Relaxed structures: I-43d Bi4Ge3O12(100) on 4H SiC(11-20)

1 cell of Bi4Ge3O12(100) on 2 of SiC(11-20), with [001] along [0001]; the film is strained by +1.7% and −3.9% in the plane and +0.9% along its normal. The learned potential PET-MAD placed the film on the substrate, for up to three pairs of terminations. DFT then relaxed up to 6 Å on each side of the interface, with the rest of the substrate held and the rest of the film rigid, and the same atoms of each slab alone.

The interface (28 Bi, 96 C, 21 Ge, 84 O and 96 Si atoms), relaxed in r2SCAN+rVV10:
325
Lattice="0 10.0628 0 -10.6485 0 0 0 0 51.2" pbc="T T F"
C -8.004 1.851 6.502
C -2.679 1.851 6.502
C -7.97 6.88 6.506
C -2.646 6.88 6.506
C -9.747 4.351 6.584
C -4.423 4.351 6.584
C -6.23 9.383 6.585
C -0.906 9.383 6.585
Si -7.798 0.123 6.744
Si -2.474 0.123 6.744
Si -8.181 5.153 6.747
Si -2.856 5.153 6.747
Si -9.568 2.62 6.771
Si -4.244 2.62 6.771
Si -6.407 7.652 6.773
Si -1.083 7.652 6.773
C -5.346 1.866 8.04
C -0.022 1.866 8.04
Si -7.104 2.509 7.993
Si -1.78 2.509 7.993
C -7.098 4.388 8.038
C -1.774 4.388 8.038
Si -5.347 5.022 8.019
Si -0.023 5.022 8.019
C -10.628 6.898 8.04
C -5.304 6.898 8.04
Si -8.872 7.544 7.994
Si -3.547 7.544 7.994
C -8.879 9.423 8.037
C -3.555 9.423 8.037
Si -10.631 10.053 8.021
Si -5.307 10.053 8.021
C -7.984 1.886 9.578
C -2.659 1.886 9.578
Si -9.764 2.518 9.608
Si -4.44 2.518 9.608
C -9.777 4.41 9.59
C -4.453 4.41 9.59
Si -8 5.029 9.605
Si -2.675 5.029 9.605
C -7.991 6.919 9.577
C -2.666 6.919 9.577
Si -6.21 7.549 9.609
Si -0.886 7.549 9.609
C -6.199 9.441 9.593
C -0.874 9.441 9.593
Si -7.976 10.06 9.605
Si -2.652 10.06 9.605
C -5.327 1.882 11.129
C -0.003 1.882 11.129
Si -7.102 2.513 11.122
Si -1.778 2.513 11.122
C -7.101 4.406 11.126
C -1.777 4.406 11.126
Si -5.327 5.027 11.128
Si -0.003 5.027 11.128
C -10.647 6.913 11.129
C -5.323 6.913 11.129
Si -8.872 7.545 11.123
Si -3.548 7.545 11.123
C -8.872 9.437 11.126
C -3.548 9.437 11.126
Si -10.646 10.059 11.129
Si -5.322 10.059 11.129
C -7.986 1.884 12.663
C -2.662 1.884 12.663
Si -9.761 2.515 12.663
Si -4.437 2.515 12.663
C -9.761 4.407 12.663
C -4.437 4.407 12.663
Si -7.986 5.03 12.663
Si -2.662 5.03 12.663
C -7.986 6.916 12.663
C -2.662 6.916 12.663
Si -6.212 7.546 12.663
Si -0.887 7.546 12.663
C -6.212 9.438 12.663
C -0.887 9.438 12.663
Si -7.986 10.062 12.663
Si -2.662 10.062 12.663
C -5.324 1.884 14.2
C 0 1.884 14.2
Si -7.099 2.515 14.2
Si -1.775 2.515 14.2
C -7.099 4.407 14.2
C -1.775 4.407 14.2
Si -5.324 5.03 14.2
Si 0 5.03 14.2
C -5.324 6.916 14.2
C 0 6.916 14.2
Si -8.874 7.546 14.2
Si -3.549 7.546 14.2
C -8.874 9.438 14.2
C -3.549 9.438 14.2
Si -5.324 10.062 14.2
Si 0 10.062 14.2
C -7.986 1.884 15.737
C -2.662 1.884 15.737
Si -9.761 2.515 15.737
Si -4.437 2.515 15.737
C -9.761 4.407 15.737
C -4.437 4.407 15.737
Si -7.986 5.03 15.737
Si -2.662 5.03 15.737
C -7.986 6.916 15.737
C -2.662 6.916 15.737
Si -6.212 7.546 15.737
Si -0.887 7.546 15.737
C -6.212 9.438 15.737
C -0.887 9.438 15.737
Si -7.986 10.062 15.737
Si -2.662 10.062 15.737
C -5.324 1.884 17.274
C 0 1.884 17.274
Si -7.099 2.515 17.274
Si -1.775 2.515 17.274
C -7.099 4.407 17.274
C -1.775 4.407 17.274
Si -5.324 5.03 17.274
Si 0 5.03 17.274
C -5.324 6.916 17.274
C 0 6.916 17.274
Si -8.874 7.546 17.274
Si -3.549 7.546 17.274
C -8.874 9.438 17.274
C -3.549 9.438 17.274
Si -5.324 10.062 17.274
Si 0 10.062 17.274
C -7.983 1.88 18.804
C -2.655 1.879 18.813
Si -9.762 2.508 18.816
Si -4.426 2.511 18.81
C -9.764 4.404 18.834
C -4.434 4.403 18.808
Si -7.99 5.021 18.814
Si -2.656 5.022 18.82
C -7.983 6.909 18.814
C -2.665 6.907 18.811
Si -6.207 7.544 18.812
Si -0.892 7.537 18.817
C -6.215 9.434 18.8
C -0.888 9.431 18.818
Si -7.991 10.059 18.803
Si -2.66 10.053 18.817
C -10.63 1.879 20.347
C -5.303 1.883 20.348
Si -7.081 2.509 20.327
Si -5.324 5.017 20.342
Si -8.905 7.537 20.322
C -8.895 9.425 20.333
Si -5.308 10.059 20.318
Si -1.759 2.487 20.358
C -7.109 4.402 20.353
C -1.768 4.383 20.362
Si -0.001 5.019 20.394
C -5.325 6.904 20.358
C -0.02 6.906 20.359
Si -3.541 7.536 20.353
C -3.54 9.427 20.35
Si -0.022 10.058 20.37
Si -7.983 0.003 21.833
C -7.962 1.866 21.849
C -6.248 9.43 21.817
C -2.638 1.857 21.909
Si -9.738 2.493 21.923
Si -4.392 2.495 21.906
C -4.42 4.397 21.879
Si -8.017 5.001 21.905
Si -2.643 4.99 21.901
C -7.981 6.89 21.898
C -2.655 6.865 21.887
Si -0.903 7.524 21.943
Si -6.236 7.572 21.861
C -0.919 9.403 21.931
C -9.778 4.387 21.984
Si -2.692 10.022 21.958
Si -9.108 7.598 23.159
Si -7.011 2.478 23.306
C -7.047 4.35 23.34
Si -5.368 5.076 23.326
C -8.912 9.396 23.325
Si -5.29 10.001 23.287
Si 0 0.044 23.4
C -10.562 1.831 23.372
C -5.308 1.797 23.378
Si -1.599 2.424 23.376
C -5.337 6.942 23.379
C -0.026 6.883 23.438
Si -3.554 7.545 23.364
C -3.622 9.343 23.4
C -1.765 4.303 23.474
Si -0.021 5.077 23.547
O -2.227 1.639 24.729
O -4.673 4.687 24.74
O -2.981 6.733 24.724
O -6.229 9.462 24.677
O -7.708 2.038 24.76
Ge -2.853 4.775 25.002
O -0.377 9.716 25.043
O -9.883 4.815 25.105
Ge -5.878 7.69 25.084
Bi -8.385 0.103 25.346
Bi -4.386 1.689 25.553
Bi -7.631 4.382 25.552
O -7.287 6.834 25.738
Ge -1.299 0.822 26.051
O -3.292 3.427 26.184
O -1.64 5.324 26.293
Bi -2.125 7.595 26.659
O -5.147 8.012 26.691
Ge -10.397 5.555 26.787
O -0.488 2.038 26.959
O -0.037 7.274 26.989
O -2.396 10.005 27.069
O -5.912 2.093 27.251
O -8.695 5.498 27.438
O -5.947 4.835 27.557
Bi -6.986 6.616 28.025
Bi -9.305 2.546 28.086
O -0.097 4.436 28.149
Bi -2.23 3.926 28.184
Bi -5.113 9.625 28.242
O -9.324 0.438 28.495
Ge -5.83 3.332 28.479
O -2.62 6.14 28.467
O -7.112 8.996 28.793
O -4.498 8 29.31
O -7.259 2.938 29.442
O -4.369 3.516 29.416
Ge -8.478 9.652 29.751
Ge -3.154 7.053 29.859
O -9.934 2.427 30.122
O -1.769 4.119 30.395
O -1.757 7.864 30.549
O -9.775 8.695 30.55
Bi -10.187 6.573 30.679
Bi -1.345 9.987 30.681
O -3.509 0.005 31.131
O -7.676 0.319 31.143
Ge -0.445 3.25 31.116
O -3.857 6.179 31.143
O -8.024 6.495 31.135
Bi -7.535 2.441 31.548
Bi -3.999 4.058 31.548
O -5.384 1.988 31.675
O -6.15 4.511 31.678
O -1.215 1.994 32.057
O -10.322 4.505 32.056
Ge -4.43 0.735 32.438
Ge -7.103 5.764 32.442
O -10.32 7.023 32.824
O -1.21 9.536 32.825
O -6.151 7.018 33.205
O -5.382 9.544 33.202
Bi -3.999 7.472 33.333
Bi -7.533 9.089 33.331
O -7.678 1.148 33.738
O -3.51 1.465 33.746
O -8.023 5.035 33.749
O -3.856 5.35 33.737
Ge -0.44 8.28 33.766
Bi -1.347 1.543 34.201
Bi -10.187 4.954 34.2
O -9.775 2.832 34.332
O -1.759 3.665 34.33
O -1.76 7.551 34.67
O -9.768 9.009 34.669
Ge -8.429 1.991 35.08
Ge -3.104 4.506 35.08
O -4.449 7.554 35.491
O -7.09 9.008 35.489
O -7.082 2.833 35.828
O -4.45 3.664 35.828
Bi -4.863 1.542 35.958
Bi -6.669 4.956 35.96
O -9.181 1.148 36.422
O -2.699 1.463 36.414
O -8.834 5.037 36.41
O -2.352 5.35 36.421
Ge -5.769 8.281 36.394
Bi -2.21 7.472 36.827
Bi -9.324 9.089 36.827
O -0.059 7.019 36.954
O -0.825 9.543 36.957
O -6.539 7.025 37.336
O -4.998 9.537 37.335
Ge -1.773 0.737 37.718
Ge -9.739 5.758 37.7
O -5.309 1.938 38.026
O -6.398 4.557 38.175
O -0.865 1.981 38.542
Bi -2.214 4.052 38.512
O -0.022 4.515 38.479
Bi -9.326 2.317 38.664
O -2.397 6.248 38.921
O -8.827 6.472 39.02
O -2.683 0.101 39.095
O -9.477 0.166 39.202
Ge -5.84 3.23 39.217
Bi -5.072 0.012 39.438
O -4.515 7.934 39.447
Bi -6.601 6.598 39.456
O -7.106 8.815 39.66
O -7.157 2.086 39.799
O -4.094 3.287 39.77
Ge -3.224 7.073 40.256
Ge -8.539 9.435 40.507
O -1.781 4.273 40.64
O -9.753 2.711 40.767
Bi 0 6.471 40.754
O -6.162 4.14 40.879
O -1.844 7.863 41.023
Bi -1.513 0.154 41.062
O -4.171 6.088 41.311
O -9.555 8.229 41.276
Ge -0.517 3.44 41.594
Bi -4.119 4.026 41.738
O -3.517 10.038 41.733
O -8.037 0.392 41.812
Bi -7.599 2.448 41.88
O -1.457 2.094 42.203
O -5.402 1.858 42.267
O -10.441 4.865 42.333
Ge -4.35 0.746 43.076
O -4.095 0.52 44.672

The strained slab of I-43d Bi4Ge3O12(100) alone (28 Bi, 21 Ge and 84 O atoms), relaxed in r2SCAN+rVV10:
133
Lattice="0 10.0628 0 -10.6485 0 0 0 0 34.56" pbc="T T F"
O -4.177 3.991 6.877
O -4.394 6.833 7.937
Ge -3.782 5.122 8.103
Bi -4.644 2.159 8.266
O -6.734 2.616 8.31
O -7.113 8.356 8.399
Bi -6.923 4.625 8.608
O -2.143 5.456 8.656
Ge -5.56 7.809 8.936
O -9.027 4.581 8.952
O -2.489 1.881 9.412
O -4.418 4.079 9.439
O -0.479 9.615 9.361
O -10.621 6.933 9.552
Bi -2.081 7.391 9.551
O -4.549 9.062 9.627
Bi -8.983 8.63 9.687
O -5.891 6.506 10.046
Ge -1.514 0.676 10.191
Ge -9.701 5.558 10.2
O -5.148 1.715 10.454
O -6.897 4.202 10.787
Bi -2.143 3.744 11.021
O -8.626 6.661 11.112
Bi -9.18 2.365 11.177
O -0.66 1.813 11.272
O -10.483 4.432 11.277
O -8.982 0.084 11.43
Ge -5.743 3.025 11.444
O -2.31 6.141 11.364
O -2.439 9.729 11.359
Bi -4.633 9.822 11.652
Bi -6.422 6.389 12.039
O -6.957 8.504 11.971
O -4.409 7.69 12.23
O -4.348 3.681 12.339
O -6.985 2.217 12.44
Ge -3.004 6.867 12.828
Ge -8.262 9.313 12.822
O -1.661 3.763 13.244
O -9.578 2.345 13.263
O -1.623 7.652 13.551
O -9.641 8.482 13.551
Bi -10.053 6.36 13.681
Bi -1.211 9.774 13.683
O -7.542 0.106 14.144
Ge -0.311 3.037 14.117
O -3.723 5.966 14.145
O -7.89 6.282 14.137
O -3.375 9.855 14.133
Bi -7.401 2.228 14.549
Bi -3.865 3.845 14.549
O -5.25 1.775 14.677
O -6.016 4.298 14.68
O -1.081 1.781 15.058
O -10.188 4.293 15.058
Ge -4.296 0.522 15.44
Ge -6.969 5.551 15.443
O -10.186 6.81 15.825
O -1.076 9.323 15.827
O -6.017 6.805 16.206
O -5.248 9.331 16.203
Bi -3.865 7.259 16.335
Bi -7.399 8.876 16.332
O -7.544 0.935 16.739
O -3.377 1.252 16.747
O -3.722 5.137 16.739
O -7.889 4.822 16.751
Ge -0.306 8.066 16.768
Bi -1.213 1.33 17.202
Bi -10.053 4.741 17.202
O -9.641 2.619 17.333
O -1.625 3.452 17.331
O -1.626 7.338 17.672
O -9.634 8.796 17.67
Ge -8.295 1.778 18.082
Ge -2.97 4.293 18.081
O -4.315 7.341 18.492
O -6.956 8.794 18.49
O -6.948 2.62 18.829
O -4.316 3.451 18.83
Bi -4.729 1.329 18.959
Bi -6.535 4.742 18.962
O -9.047 0.935 19.424
O -2.565 1.25 19.415
O -8.7 4.824 19.411
O -2.218 5.137 19.423
Ge -5.635 8.068 19.396
Bi -2.076 7.259 19.828
Bi -9.19 8.876 19.828
O -10.574 6.806 19.956
O -0.691 9.33 19.959
O -6.405 6.812 20.337
O -4.864 9.324 20.337
Ge -1.639 0.523 20.719
Ge -9.605 5.545 20.702
O -5.175 1.725 21.028
O -6.264 4.344 21.177
O -0.732 1.768 21.543
Bi -2.08 3.839 21.513
O -10.537 4.302 21.48
Bi -9.193 2.104 21.665
O -2.263 6.035 21.922
O -8.693 6.259 22.022
O -2.549 9.95 22.097
Ge -5.706 3.017 22.219
O -9.343 10.016 22.204
O -4.381 7.721 22.449
Bi -4.938 9.862 22.44
Bi -6.467 6.385 22.457
O -6.972 8.602 22.661
O -7.023 1.873 22.801
O -3.96 3.074 22.772
Ge -3.09 6.86 23.257
Ge -8.405 9.222 23.509
O -1.647 4.06 23.642
O -9.619 2.498 23.768
Bi -10.515 6.258 23.755
O -6.028 3.927 23.881
O -1.71 7.65 24.025
Bi -1.379 10.004 24.064
O -4.037 5.875 24.312
O -9.421 8.016 24.277
Ge -0.383 3.227 24.596
Bi -3.985 3.813 24.739
O -3.383 9.825 24.735
O -7.903 0.179 24.814
Bi -7.465 2.235 24.881
O -1.323 1.881 25.204
O -5.268 1.645 25.268
O -10.307 4.652 25.334
Ge -4.216 0.533 26.078
O -3.961 0.307 27.673
